Relaxed structures from a DFT study of an O vacancy holding one H in amorphous In-Ga-Zn oxide (In:Ga:Zn = 1:3:6)

They can include metastable forms and reference structures, such as a clean host or a free molecule. Learned potentials proposed many of the starting structures, and made any amorphous part.

A periodic cell (Ga21HIn7O83Zn42, charge +1), relaxed in r2SCAN:
154
Lattice="12.3624 0 0 0 12.3624 0 0 0 12.3624" pbc="T T T"
Zn 10.429 8.321 0.085
O 4.178 10.662 0.114
Zn 11.247 3.075 0.243
Ga 6.674 3.898 0.516
In 2.89 8.054 0.483
Zn 10.689 12.179 0.705
O 8.631 8.408 0.834
Ga 5.581 9.587 0.786
Ga 1.226 0.859 0.866
O 7.405 2.228 0.877
O 7.573 5.471 0.942
Zn 6.137 0.692 1.109
O 2.558 3.552 1.098
Zn 8.424 10.372 1.087
O 6.637 11.093 1.131
O 0.118 11.743 1.063
Zn 3.591 5.234 1.219
Zn 9.758 5.437 1.3
O 12 5.458 1.481
O 2.86 0.595 1.602
O 9.963 3.509 1.584
O 0.195 2.192 1.694
O 5.241 4.301 1.719
O 11.582 8.689 1.685
O 2.045 9.771 1.709
Ga 3.298 11.168 1.678
Ga 0.357 7.138 1.807
O 4.527 8.462 1.795
O 9.355 0.356 1.974
Zn 0.958 4.176 1.957
O 2.331 6.52 2.035
Ga 0.277 10.168 1.986
Ga 8.844 2.176 2.064
Zn 3.819 2.369 2.17
Ga 6.295 5.524 2.711
Zn 8.505 7.841 2.691
O 5.436 1.349 2.88
O 9.655 6.26 3.165
O 6.748 7.223 3.189
O 4.299 10.972 3.212
O 8.694 9.858 3.259
Ga 12.313 1.944 3.522
O 7.381 4.249 3.461
Zn 4.269 9.048 3.644
O 0.384 7.263 3.721
H 11.68 4.219 3.759
O 12.201 10.434 3.799
O 8.393 1.895 3.875
O 0.201 3.835 3.915
Zn 6.551 2.589 4.048
Zn 2.319 6.683 3.955
In 8.952 12.24 3.954
O 1.216 0.77 4.124
O 3.451 2.963 4.066
Ga 5.1 12.328 4.149
Zn 10.386 9.623 4.277
Ga 8.796 5.018 4.418
O 5.073 5.646 4.367
O 10.918 1.421 4.541
Zn 11.077 6.646 4.483
Zn 0.776 8.981 4.615
Zn 7.258 9.878 4.619
O 6.872 11.847 4.645
O 2.721 8.459 4.763
Ga 2.637 1.55 5.025
O 5.646 8.846 5.024
Ga 3.949 4.394 5.109
Ga 6.23 6.99 5.099
Zn 11.993 12.065 5.093
Zn 9.645 2.832 5.213
O 2.432 5.394 5.325
O 10.095 11.26 5.342
O 7.934 6.29 5.476
O 10.462 8.179 5.543
O 4.021 0.489 5.564
O 6.478 2.267 5.96
In 0.833 4.375 6.098
O 11.662 5.75 6.235
O 1.675 2.506 6.293
Zn 7.072 0.479 6.421
Zn 8.684 7.738 6.489
O 7.838 9.464 6.512
Ga 2.589 8.581 6.62
O 0.735 9.018 6.647
O 4.372 4.149 6.979
O 5.932 7.123 7.035
O 0.128 12.053 6.975
Zn 9.333 10.631 7.085
O 9.676 2.849 7.216
Zn 10.092 4.969 7.154
In 5.717 9.409 7.18
O 3.608 9.897 7.3
Ga 5.993 3.228 7.423
O 8.669 0.098 7.536
In 11.417 7.759 7.482
O 5.958 11.576 7.481
Zn 4.363 6.103 7.577
Zn 1.075 1.212 7.686
O 2.78 7.122 7.684
Zn 4.414 0.354 7.903
O 9.592 6.773 7.929
Ga 0.226 10.471 7.854
Zn 10.369 1.005 7.952
O 7.303 4.355 8.104
O 10.854 9.797 8.123
Zn 2.898 3.299 8.286
O 1.197 4.4 8.252
O 2.807 1.377 8.494
Zn 6.901 6.205 8.643
O 5.546 2.012 8.727
Zn 1.456 6.242 8.657
O 11.964 1.906 8.783
Ga 8.751 3.405 8.78
Zn 7.321 11.624 8.851
O 10.171 4.528 9.245
O 12.32 7.119 9.313
O 5.426 9.089 9.256
O 1.216 10.179 9.338
Zn 11.984 3.764 9.358
O 5.025 5.967 9.415
In 3.338 9.995 9.417
O 8.431 10.115 9.433
O 10.577 12.132 9.661
O 4.072 11.854 9.784
Zn 9.674 6.34 9.96
Ga 10.175 10.325 10.023
O 8.186 2.338 10.125
Zn 7.192 8.89 10.139
O 7.816 6.976 10.179
O 3.238 3.581 10.268
Zn 12.083 0.891 10.445
Ga 6.263 1.998 10.447
Zn 3.239 1.159 10.458
Zn 4.729 7.613 10.525
Zn 0.66 8.605 10.525
O 6.963 0.109 10.566
Ga 4.541 4.785 10.736
O 2.924 8.468 10.773
In 8.998 0.587 10.948
O 11.197 9.182 10.952
O 6.068 3.817 11.153
O 0.068 4.015 11.304
Zn 5.265 11.767 11.301
O 1.436 1.29 11.421
Zn 1.874 3.332 11.596
Zn 12.14 5.893 11.743
O 4.989 1.35 11.777
O 10.749 1.397 11.835
O 6.143 8.449 11.805
O 4.04 6.114 11.937
O 10.241 6.363 11.878
O 9.456 11.132 11.968
Zn 7.542 7.054 12.174
O 0.886 7.429 12.281

A periodic cell (Ga21HIn7O83Zn42, charge +1), relaxed in HSE06:
154
Lattice="12.3624 0 0 0 12.3624 0 0 0 12.3624" pbc="T T T"
Zn 10.438 8.32 0.086
O 4.181 10.68 0.111
Zn 11.241 3.063 0.242
Ga 6.672 3.905 0.524
In 2.884 8.067 0.481
Zn 10.676 12.194 0.713
O 8.639 8.405 0.837
Ga 5.571 9.596 0.773
Ga 1.219 0.854 0.872
O 7.403 2.244 0.899
O 7.577 5.469 0.941
Zn 6.142 0.699 1.11
O 2.55 3.564 1.113
Zn 8.411 10.363 1.074
O 6.631 11.092 1.119
O 0.106 11.75 1.072
Zn 3.585 5.243 1.215
Zn 9.748 5.436 1.306
O 12.012 5.47 1.481
O 2.852 0.592 1.6
O 9.964 3.51 1.583
O 0.195 2.189 1.699
O 5.243 4.323 1.72
O 11.605 8.693 1.67
O 2.042 9.787 1.693
Ga 3.303 11.171 1.672
Ga 0.371 7.146 1.801
O 4.512 8.486 1.784
O 9.358 0.375 1.994
Zn 0.945 4.171 1.974
O 2.331 6.544 2.027
Ga 0.28 10.175 1.984
Ga 8.842 2.189 2.079
Zn 3.802 2.364 2.185
Ga 6.294 5.516 2.726
Zn 8.489 7.839 2.693
O 5.434 1.348 2.881
O 9.655 6.263 3.172
O 6.732 7.216 3.188
O 4.301 10.98 3.204
O 8.69 9.847 3.27
Ga 12.317 1.94 3.525
O 7.386 4.248 3.466
Zn 4.275 9.062 3.646
O 0.384 7.275 3.711
H 11.66 4.193 3.782
O 12.204 10.428 3.795
O 8.401 1.898 3.887
O 0.186 3.825 3.918
Zn 2.309 6.694 3.952
In 8.947 12.25 3.953
O 1.224 0.777 4.117
Zn 6.558 2.584 4.057
O 3.469 2.952 4.083
Ga 5.098 12.332 4.143
Zn 10.385 9.634 4.276
Ga 8.791 5.031 4.418
O 5.083 5.635 4.388
O 10.929 1.421 4.543
Zn 11.09 6.649 4.485
Zn 0.785 8.985 4.616
Zn 7.258 9.89 4.632
O 6.874 11.857 4.637
O 2.726 8.46 4.762
Ga 2.637 1.546 5.028
O 5.65 8.844 5.031
Ga 3.948 4.391 5.117
Ga 6.227 6.992 5.103
Zn 12 12.065 5.092
Zn 9.657 2.826 5.227
O 2.419 5.369 5.284
O 10.088 11.273 5.325
O 7.932 6.308 5.466
O 10.477 8.185 5.543
O 4.016 0.48 5.554
O 6.464 2.264 5.967
In 0.841 4.373 6.096
O 11.674 5.738 6.234
O 1.662 2.504 6.28
Zn 7.057 0.472 6.423
Zn 8.694 7.742 6.481
O 7.838 9.464 6.518
Ga 2.591 8.563 6.615
O 0.744 9.005 6.646
O 4.369 4.149 6.983
O 5.939 7.126 7.037
O 0.185 12.026 6.956
Zn 10.094 4.98 7.15
Zn 9.338 10.637 7.07
O 9.667 2.844 7.233
In 5.72 9.402 7.183
O 3.615 9.859 7.314
Ga 5.986 3.225 7.425
O 8.662 0.091 7.529
In 11.415 7.769 7.474
O 5.95 11.564 7.48
Zn 4.378 6.106 7.586
O 2.771 7.083 7.641
Zn 1.069 1.217 7.676
Ga 0.249 10.458 7.845
Zn 4.411 0.35 7.913
O 9.605 6.784 7.923
Zn 10.342 1.019 7.97
O 7.296 4.346 8.108
O 10.867 9.809 8.111
O 1.188 4.391 8.242
Zn 2.895 3.3 8.305
O 2.801 1.381 8.495
Zn 1.45 6.232 8.641
O 5.546 2.015 8.732
Zn 6.896 6.194 8.652
O 11.962 1.895 8.787
Ga 8.745 3.41 8.787
Zn 7.324 11.616 8.842
O 10.166 4.53 9.236
O 12.33 7.14 9.277
O 5.437 9.088 9.252
O 1.229 10.163 9.332
Zn 11.979 3.755 9.359
O 5.029 5.966 9.425
In 3.343 9.98 9.417
O 8.434 10.115 9.437
O 10.56 12.135 9.663
O 4.054 11.839 9.777
Zn 9.677 6.34 9.96
Ga 10.177 10.326 9.998
O 8.191 2.331 10.125
Zn 7.198 8.879 10.13
O 7.821 6.971 10.18
O 3.231 3.598 10.277
Ga 6.268 1.996 10.447
Zn 12.073 0.893 10.45
Zn 3.223 1.139 10.452
Zn 4.742 7.613 10.54
Zn 0.639 8.606 10.518
O 6.972 0.111 10.555
Ga 4.545 4.785 10.742
O 2.955 8.478 10.788
In 8.994 0.576 10.946
O 11.18 9.19 10.941
O 6.064 3.809 11.165
O 0.067 4.01 11.306
Zn 5.263 11.772 11.28
O 1.434 1.286 11.431
Zn 1.875 3.328 11.609
O 5.002 1.341 11.769
O 10.735 1.395 11.828
Zn 12.139 5.882 11.77
O 6.154 8.456 11.809
O 4.043 6.11 11.936
O 10.246 6.364 11.878
O 9.449 11.148 11.981
Zn 7.551 7.057 12.178
O 0.893 7.431 12.268

A periodic cell (Ga21HIn7O83Zn42, charge +1), relaxed in r2SCAN:
154
Lattice="12.3624 0 0 0 12.3624 0 0 0 12.3624" pbc="T T T"
Zn 10.44 8.375 0.06
O 4.181 10.671 0.121
Zn 11.404 3.083 0.265
Ga 6.708 3.939 0.493
In 2.887 8.046 0.487
Zn 10.69 12.207 0.741
O 7.703 5.453 0.843
O 8.645 8.388 0.826
Ga 5.578 9.59 0.789
Ga 1.202 0.867 0.919
O 7.451 2.259 0.856
Zn 6.125 0.698 1.093
Zn 8.431 10.363 1.126
O 6.641 11.09 1.133
O 0.115 11.729 1.052
O 2.523 3.554 1.164
Zn 3.574 5.217 1.192
Zn 9.741 5.613 1.198
O 11.97 5.414 1.423
O 2.849 0.593 1.627
O 0.146 2.174 1.738
O 9.985 3.509 1.698
O 5.27 4.351 1.677
O 11.578 8.673 1.679
O 2.05 9.765 1.709
Ga 3.296 11.167 1.681
Ga 0.333 7.103 1.786
O 4.524 8.453 1.792
O 9.352 0.348 2.028
O 2.314 6.478 2.04
Ga 0.278 10.153 1.97
Ga 8.768 2.115 2.12
Zn 3.791 2.349 2.195
Zn 0.986 4.24 2.184
H 10.521 3.748 2.474
Zn 8.496 7.823 2.692
Ga 6.233 5.504 2.782
O 5.455 1.351 2.868
O 9.653 6.225 3.135
O 6.733 7.203 3.17
O 4.318 10.968 3.201
O 8.7 9.816 3.25
O 7.382 4.227 3.427
Ga 0.007 2.029 3.63
Zn 4.262 9.047 3.639
O 0.378 7.229 3.697
O 12.21 10.416 3.782
O 8.384 1.906 3.924
O 0.275 3.819 3.957
Zn 2.312 6.661 3.959
In 9.017 12.275 4.037
Zn 6.526 2.595 4.085
O 3.518 2.946 4.1
Ga 5.13 12.318 4.136
O 1.235 0.759 4.158
Zn 10.399 9.585 4.249
Ga 8.78 5.013 4.418
O 5.082 5.631 4.395
Zn 11.102 6.535 4.468
O 10.918 1.412 4.561
Zn 0.762 8.944 4.594
Zn 7.278 9.887 4.611
O 6.904 11.853 4.649
O 2.719 8.448 4.751
Ga 2.672 1.528 5.047
O 5.657 8.857 5.01
Ga 6.225 7.01 5.107
Zn 12.035 12.046 5.073
Zn 9.694 2.868 5.236
Ga 3.944 4.388 5.151
O 10.137 11.207 5.35
O 2.46 5.428 5.378
O 7.923 6.298 5.455
O 10.481 8.13 5.501
O 4.062 0.464 5.561
O 6.474 2.275 5.984
In 0.813 4.326 5.969
O 1.754 2.496 6.332
O 11.684 5.754 6.256
Zn 7.067 0.485 6.432
Zn 8.71 7.734 6.457
O 7.847 9.455 6.506
Ga 2.593 8.595 6.607
O 0.737 9.028 6.623
O 4.38 4.159 7.01
O 5.919 7.13 7.029
O 0.106 12.065 6.978
Zn 9.341 10.619 7.083
O 9.694 2.846 7.234
Zn 10.133 4.967 7.175
In 5.724 9.418 7.173
O 3.619 9.913 7.279
Ga 5.992 3.237 7.448
O 8.69 0.092 7.518
In 11.432 7.752 7.45
O 5.973 11.578 7.498
Zn 4.343 6.118 7.584
Zn 1.082 1.203 7.693
O 2.787 7.175 7.725
Ga 0.234 10.473 7.835
Zn 4.426 0.355 7.929
O 9.6 6.78 7.913
Zn 10.389 0.998 7.955
O 7.31 4.359 8.115
O 10.863 9.798 8.122
O 1.169 4.386 8.184
Zn 2.855 3.288 8.264
O 2.808 1.362 8.517
Zn 1.428 6.215 8.571
Zn 6.897 6.213 8.631
O 5.553 2.004 8.738
O 11.977 1.896 8.803
Ga 8.761 3.409 8.791
Zn 7.35 11.637 8.852
O 5.426 9.092 9.249
Zn 11.999 3.767 9.326
O 10.179 4.535 9.251
O 12.335 7.13 9.295
O 1.233 10.184 9.31
O 5.028 5.972 9.415
In 3.346 9.995 9.4
O 8.45 10.126 9.448
O 10.572 12.157 9.698
O 4.067 11.855 9.802
Zn 9.676 6.369 9.925
Ga 10.204 10.336 10.002
O 8.188 2.338 10.132
Zn 7.189 8.907 10.129
O 7.816 6.997 10.154
O 3.222 3.572 10.27
Zn 12.065 0.923 10.487
Zn 3.204 1.148 10.47
Ga 6.265 1.997 10.455
Zn 4.715 7.616 10.518
Zn 0.69 8.608 10.5
O 6.966 0.107 10.569
Ga 4.529 4.78 10.719
O 2.923 8.489 10.781
In 8.992 0.59 10.981
O 11.249 9.242 10.959
O 6.058 3.816 11.15
O 0.102 4.03 11.268
Zn 5.27 11.763 11.301
O 1.419 1.305 11.467
Zn 1.898 3.346 11.649
Zn 12.18 5.906 11.683
O 5.011 1.347 11.805
O 10.293 6.419 11.81
O 6.135 8.456 11.799
O 10.711 1.46 11.891
O 4.019 6.11 11.92
O 9.457 11.152 12.019
Zn 7.528 7.072 12.147
O 0.896 7.428 12.286

A periodic cell (Ga21HIn7O83Zn42, charge +1), relaxed in HSE06:
154
Lattice="12.3624 0 0 0 12.3624 0 0 0 12.3624" pbc="T T T"
Zn 10.446 8.385 0.055
O 4.184 10.683 0.115
Zn 11.394 3.062 0.264
Ga 6.711 3.952 0.504
In 2.884 8.055 0.482
O 7.731 5.444 0.807
O 8.652 8.38 0.827
Ga 5.571 9.596 0.775
Zn 10.674 12.224 0.766
Ga 1.196 0.86 0.925
O 7.446 2.276 0.886
Zn 6.131 0.703 1.097
Zn 8.417 10.35 1.144
O 6.632 11.087 1.13
O 0.103 11.736 1.064
O 2.52 3.56 1.171
Zn 3.567 5.223 1.186
Zn 9.735 5.617 1.194
O 11.981 5.425 1.429
O 2.842 0.586 1.623
O 0.147 2.172 1.74
O 9.994 3.515 1.707
O 5.273 4.381 1.677
O 11.603 8.677 1.659
O 2.05 9.777 1.691
Ga 3.303 11.166 1.672
Ga 0.347 7.111 1.778
O 4.511 8.474 1.778
O 2.315 6.499 2.032
Ga 0.285 10.157 1.965
O 9.363 0.387 2.068
Ga 8.763 2.142 2.144
Zn 3.772 2.339 2.208
Zn 0.974 4.233 2.187
H 10.53 3.764 2.475
Zn 8.467 7.809 2.69
Ga 6.197 5.493 2.827
O 5.451 1.353 2.87
O 9.649 6.227 3.136
O 6.705 7.189 3.172
O 4.321 10.974 3.191
O 8.693 9.786 3.254
O 7.374 4.232 3.431
Ga 0.001 2.028 3.631
Zn 4.271 9.059 3.638
O 0.378 7.237 3.687
O 12.218 10.405 3.775
O 8.388 1.931 3.947
O 0.265 3.811 3.959
Zn 2.303 6.665 3.956
O 1.238 0.77 4.143
Zn 6.523 2.593 4.096
O 3.529 2.94 4.116
Ga 5.13 12.319 4.127
In 9.029 12.318 4.059
Zn 10.397 9.593 4.234
Ga 8.769 5.031 4.412
O 5.079 5.623 4.435
Zn 11.109 6.538 4.463
O 10.924 1.416 4.575
Zn 0.775 8.943 4.591
Zn 7.283 9.906 4.619
O 6.912 11.87 4.638
O 2.729 8.443 4.748
Ga 2.669 1.524 5.046
O 5.663 8.862 5.017
Ga 6.221 7.02 5.118
Zn 12.057 12.04 5.064
Ga 3.931 4.381 5.172
Zn 9.706 2.881 5.256
O 2.439 5.404 5.349
O 10.141 11.217 5.326
O 7.919 6.319 5.444
O 4.055 0.455 5.541
O 10.494 8.139 5.495
O 6.45 2.278 5.995
In 0.807 4.316 5.963
O 1.744 2.493 6.32
O 11.685 5.741 6.252
Zn 7.042 0.484 6.43
Zn 8.721 7.743 6.445
O 7.847 9.46 6.508
Ga 2.603 8.569 6.601
O 0.751 9.001 6.618
O 0.199 12.022 6.943
O 4.372 4.159 7.023
O 5.928 7.14 7.036
Zn 9.348 10.628 7.055
Zn 10.121 4.979 7.174
In 5.728 9.417 7.175
O 9.677 2.85 7.258
O 3.625 9.874 7.29
In 11.433 7.752 7.428
O 8.682 0.088 7.498
Ga 5.983 3.236 7.46
O 5.963 11.571 7.497
Zn 4.365 6.121 7.602
Zn 1.075 1.203 7.683
O 2.783 7.135 7.691
Ga 0.27 10.45 7.816
O 9.611 6.794 7.905
Zn 4.425 0.356 7.952
Zn 10.345 1.025 7.984
O 7.302 4.351 8.129
O 10.882 9.81 8.094
O 1.15 4.372 8.174
Zn 2.846 3.291 8.283
O 2.8 1.368 8.523
Zn 1.417 6.2 8.55
Zn 6.901 6.209 8.641
O 5.556 2.005 8.749
O 11.969 1.877 8.803
Ga 8.751 3.417 8.813
Zn 7.358 11.633 8.838
O 10.172 4.54 9.249
O 5.438 9.098 9.243
Zn 11.989 3.753 9.33
O 12.339 7.149 9.251
O 1.246 10.163 9.302
O 5.042 5.973 9.429
In 3.352 9.977 9.398
O 8.458 10.13 9.448
O 10.548 12.154 9.7
O 4.046 11.838 9.797
Zn 9.692 6.378 9.922
Ga 10.22 10.325 9.941
O 8.197 2.321 10.139
O 7.832 7.004 10.148
Zn 7.199 8.904 10.121
O 3.215 3.597 10.276
Zn 12.05 0.916 10.492
Zn 3.181 1.12 10.467
Ga 6.272 1.993 10.463
Zn 4.732 7.618 10.532
Zn 0.672 8.602 10.49
O 6.973 0.103 10.555
Ga 4.535 4.781 10.726
O 2.952 8.496 10.791
O 11.233 9.252 10.94
In 8.984 0.56 10.993
O 6.051 3.805 11.167
O 0.097 4.016 11.274
Zn 5.269 11.764 11.281
O 1.415 1.298 11.476
Zn 1.898 3.338 11.654
Zn 12.183 5.888 11.718
O 5.027 1.332 11.802
O 10.309 6.428 11.808
O 6.146 8.462 11.799
O 10.7 1.449 11.883
O 4.02 6.107 11.919
Zn 7.542 7.075 12.14
O 9.442 11.169 12.066
O 0.908 7.426 12.271

A periodic cell (Ga21HIn7O83Zn42, charge +1), relaxed in r2SCAN:
154
Lattice="12.3624 0 0 0 12.3624 0 0 0 12.3624" pbc="T T T"
Zn 10.481 8.325 0.056
Zn 11.276 3.082 0.203
O 4.162 10.669 0.179
Ga 6.554 3.908 0.517
In 2.953 8.118 0.521
O 8.639 8.494 0.741
Zn 8.376 10.459 0.717
Zn 10.681 12.281 0.707
Ga 5.585 9.619 0.818
Ga 1.239 0.87 0.878
O 7.372 2.319 0.93
O 7.23 5.569 0.995
Zn 6.18 0.749 1.133
O 2.445 3.571 1.15
O 6.648 11.128 1.087
O 0.102 11.753 1.06
Zn 3.453 5.221 1.176
Zn 10.071 5.456 1.311
O 12.097 5.498 1.444
O 9.934 3.549 1.493
O 2.873 0.635 1.639
O 0.158 2.174 1.637
O 5.086 4.199 1.748
O 11.608 8.691 1.654
Ga 3.299 11.216 1.738
O 9.168 0.369 1.81
Ga 0.432 7.176 1.787
O 2.063 9.796 1.781
O 4.649 8.423 1.859
O 2.383 6.628 2.046
Ga 0.268 10.187 1.991
Ga 8.846 2.232 2.076
Zn 3.844 2.432 2.196
Zn 0.869 4.137 2.182
Zn 8.59 8.048 2.593
Ga 6.122 5.492 2.663
O 5.49 1.356 2.916
O 9.776 6.348 3.112
O 4.354 10.98 3.23
O 7.355 4.25 3.422
O 7.092 6.985 3.382
O 8.734 9.857 3.352
Ga 0.008 1.949 3.498
O 0.426 7.304 3.703
Zn 4.282 9.073 3.677
O 12.193 10.411 3.813
In 8.991 12.158 3.802
O 8.497 1.916 3.923
O 0.195 3.716 3.986
Ga 8.384 5.609 4.038
Zn 2.333 6.688 3.97
O 10.909 1.063 4.076
Zn 6.639 2.563 4.113
O 3.519 2.959 4.101
O 1.27 0.77 4.151
Ga 5.147 12.346 4.175
O 5.074 5.693 4.359
Zn 10.416 9.631 4.418
Zn 11.187 6.613 4.498
Zn 0.845 9.008 4.602
Zn 7.289 9.9 4.681
O 6.924 11.857 4.651
O 2.766 8.464 4.785
Ga 2.681 1.542 5.043
O 5.707 8.791 5.004
Ga 3.927 4.411 5.126
Zn 12.022 12.052 5.066
Ga 6.232 6.961 5.233
O 2.415 5.412 5.343
Zn 9.805 2.165 5.445
O 10.032 11.282 5.397
O 4.061 0.469 5.591
O 10.445 8.118 5.567
O 7.994 6.173 5.71
O 6.465 2.238 5.995
In 0.767 4.287 5.956
O 11.634 5.739 6.219
Zn 7.111 0.463 6.443
O 1.799 2.508 6.352
H 11.021 1.516 6.454
Zn 8.709 7.789 6.567
Ga 2.612 8.567 6.641
O 0.757 8.97 6.639
O 7.823 9.469 6.565
O 9.354 3.394 6.851
O 0.281 11.973 6.921
O 4.369 4.167 6.973
Zn 9.988 5.171 7.131
O 5.911 7.124 7.088
Zn 9.304 10.665 7.142
In 5.715 9.421 7.195
O 3.623 9.9 7.304
Ga 5.954 3.213 7.44
In 11.461 7.754 7.51
O 5.968 11.568 7.488
O 8.663 0.153 7.635
Zn 4.344 6.068 7.62
Zn 1.084 1.202 7.67
O 2.805 7.142 7.737
Zn 10.599 0.761 7.841
Ga 0.285 10.432 7.847
Zn 4.413 0.355 7.894
O 9.612 6.89 8.034
O 10.892 9.8 8.096
Zn 2.809 3.263 8.249
O 1.134 4.376 8.151
O 7.157 4.37 8.217
O 2.805 1.337 8.534
Ga 8.72 3.453 8.633
Zn 1.454 6.175 8.578
O 5.52 1.979 8.734
Zn 6.86 6.2 8.738
O 12.012 1.921 8.808
Zn 7.283 11.635 8.896
O 10.134 4.521 9.222
Zn 11.952 3.786 9.311
O 0.016 7.084 9.332
O 5.46 9.088 9.26
O 1.264 10.137 9.335
In 3.381 10.011 9.431
O 8.468 10.132 9.411
O 4.99 6.001 9.454
O 10.713 12.104 9.578
O 4.135 11.851 9.82
O 8.197 2.345 9.979
Zn 9.667 6.308 10.008
Ga 10.231 10.323 10
Zn 7.228 8.901 10.123
O 7.814 6.98 10.233
O 3.181 3.612 10.254
Zn 12.171 0.914 10.442
Ga 6.292 2.001 10.428
Zn 3.278 1.173 10.467
Zn 0.719 8.59 10.523
O 7.016 0.132 10.618
Zn 4.744 7.633 10.555
Ga 4.504 4.784 10.735
In 9.093 0.639 10.762
O 2.987 8.517 10.825
O 11.228 9.136 10.897
O 6.045 3.815 11.132
O 0.061 4.045 11.259
O 1.487 1.286 11.439
Zn 5.283 11.79 11.365
Zn 1.846 3.344 11.629
Zn 12.232 5.93 11.674
O 5.016 1.371 11.788
O 10.771 1.419 11.766
O 6.151 8.522 11.806
O 9.576 11.189 11.818
O 10.293 6.371 11.897
O 4.069 6.111 11.97
Zn 7.478 7.073 12.198
O 0.95 7.462 12.267

A periodic cell (Ga21HIn7O83Zn42, charge +1), relaxed in HSE06:
154
Lattice="12.3624 0 0 0 12.3624 0 0 0 12.3624" pbc="T T T"
Zn 10.491 8.323 0.059
Zn 11.274 3.067 0.208
O 4.154 10.681 0.172
Ga 6.554 3.909 0.517
In 2.932 8.139 0.525
O 8.644 8.494 0.739
Zn 8.357 10.447 0.683
Zn 10.668 12.284 0.705
Ga 5.565 9.623 0.8
Ga 1.233 0.865 0.884
O 7.376 2.329 0.942
O 7.23 5.561 0.992
O 6.635 11.127 1.049
Zn 6.183 0.758 1.128
O 0.09 11.76 1.071
O 2.444 3.586 1.159
Zn 3.452 5.235 1.174
Zn 10.074 5.453 1.332
O 9.935 3.545 1.492
O 12.101 5.51 1.46
O 2.865 0.633 1.638
O 0.164 2.174 1.642
O 11.623 8.7 1.649
O 5.088 4.21 1.744
Ga 3.301 11.221 1.731
O 9.171 0.376 1.829
Ga 0.437 7.188 1.791
O 4.623 8.447 1.846
O 2.056 9.813 1.772
O 2.378 6.646 2.04
Ga 0.267 10.197 1.997
Ga 8.848 2.234 2.082
Zn 3.836 2.44 2.204
Zn 0.865 4.137 2.192
Zn 8.575 8.057 2.592
Ga 6.128 5.482 2.664
O 5.492 1.357 2.912
O 9.77 6.351 3.127
O 4.359 10.989 3.216
O 7.359 4.255 3.431
O 7.077 6.985 3.364
O 8.729 9.851 3.369
Ga 0.01 1.946 3.5
O 0.427 7.319 3.702
Zn 4.288 9.09 3.679
O 12.193 10.411 3.815
In 8.989 12.168 3.807
O 8.504 1.918 3.926
O 0.198 3.706 3.993
Ga 8.369 5.627 4.035
Zn 2.329 6.709 3.97
O 10.911 1.074 4.08
Zn 6.646 2.559 4.116
O 3.535 2.951 4.112
O 1.273 0.778 4.151
Ga 5.147 12.35 4.164
O 5.08 5.688 4.362
Zn 10.412 9.64 4.421
Zn 11.195 6.618 4.505
Zn 0.849 9.018 4.61
O 6.925 11.865 4.643
Zn 7.291 9.911 4.703
O 2.769 8.474 4.789
Ga 2.684 1.54 5.043
O 5.709 8.791 5.008
Ga 3.932 4.409 5.125
Zn 12.023 12.059 5.068
Ga 6.221 6.966 5.231
O 2.414 5.393 5.304
Zn 9.812 2.176 5.448
O 10.022 11.293 5.386
O 4.06 0.463 5.574
O 10.457 8.125 5.575
O 7.969 6.198 5.693
In 0.784 4.284 5.946
O 6.466 2.236 5.999
O 11.659 5.732 6.211
O 1.801 2.509 6.345
Zn 7.093 0.453 6.445
H 11.042 1.492 6.449
Zn 8.715 7.778 6.568
Ga 2.61 8.561 6.643
O 0.762 8.974 6.642
O 7.821 9.459 6.578
O 9.38 3.394 6.871
O 0.313 11.96 6.911
O 4.372 4.166 6.968
O 5.907 7.13 7.087
Zn 9.302 10.667 7.132
Zn 10.058 5.157 7.169
In 5.716 9.409 7.205
O 3.63 9.87 7.324
Ga 5.95 3.209 7.438
In 11.453 7.783 7.506
O 5.962 11.551 7.489
O 8.655 0.147 7.628
Zn 4.351 6.07 7.623
Zn 1.078 1.206 7.66
O 2.791 7.108 7.691
Zn 10.582 0.773 7.85
Ga 0.297 10.433 7.847
Zn 4.412 0.345 7.907
O 9.631 6.887 8.03
O 1.127 4.367 8.142
O 10.899 9.817 8.092
O 7.157 4.36 8.209
Zn 2.805 3.258 8.255
O 2.8 1.334 8.531
Ga 8.719 3.458 8.635
Zn 1.435 6.168 8.553
O 5.522 1.979 8.732
Zn 6.85 6.184 8.742
O 12.014 1.911 8.817
Zn 7.29 11.626 8.888
O 10.137 4.518 9.229
Zn 11.961 3.772 9.325
O 0.019 7.112 9.291
O 5.46 9.08 9.262
O 1.272 10.133 9.332
In 3.381 9.999 9.439
O 8.464 10.126 9.422
O 4.988 5.992 9.457
O 10.696 12.107 9.582
O 4.122 11.836 9.816
O 8.202 2.341 9.972
Zn 9.671 6.307 10.012
Ga 10.221 10.33 9.998
Zn 7.226 8.881 10.114
O 7.816 6.968 10.231
O 3.18 3.611 10.259
Zn 12.164 0.907 10.448
Ga 6.297 1.997 10.421
Zn 3.269 1.161 10.461
Zn 0.697 8.591 10.514
O 7.028 0.138 10.604
Zn 4.743 7.622 10.572
Ga 4.505 4.774 10.734
In 9.092 0.642 10.757
O 3.001 8.525 10.841
O 11.211 9.144 10.892
O 6.041 3.804 11.136
O 0.066 4.042 11.271
Zn 5.287 11.791 11.348
O 1.485 1.28 11.448
Zn 1.851 3.335 11.64
Zn 12.229 5.915 11.718
O 5.029 1.361 11.779
O 10.761 1.414 11.762
O 6.156 8.519 11.812
O 9.566 11.203 11.816
O 10.296 6.369 11.908
O 4.068 6.098 11.96
Zn 7.484 7.071 12.2
O 0.947 7.465 12.264
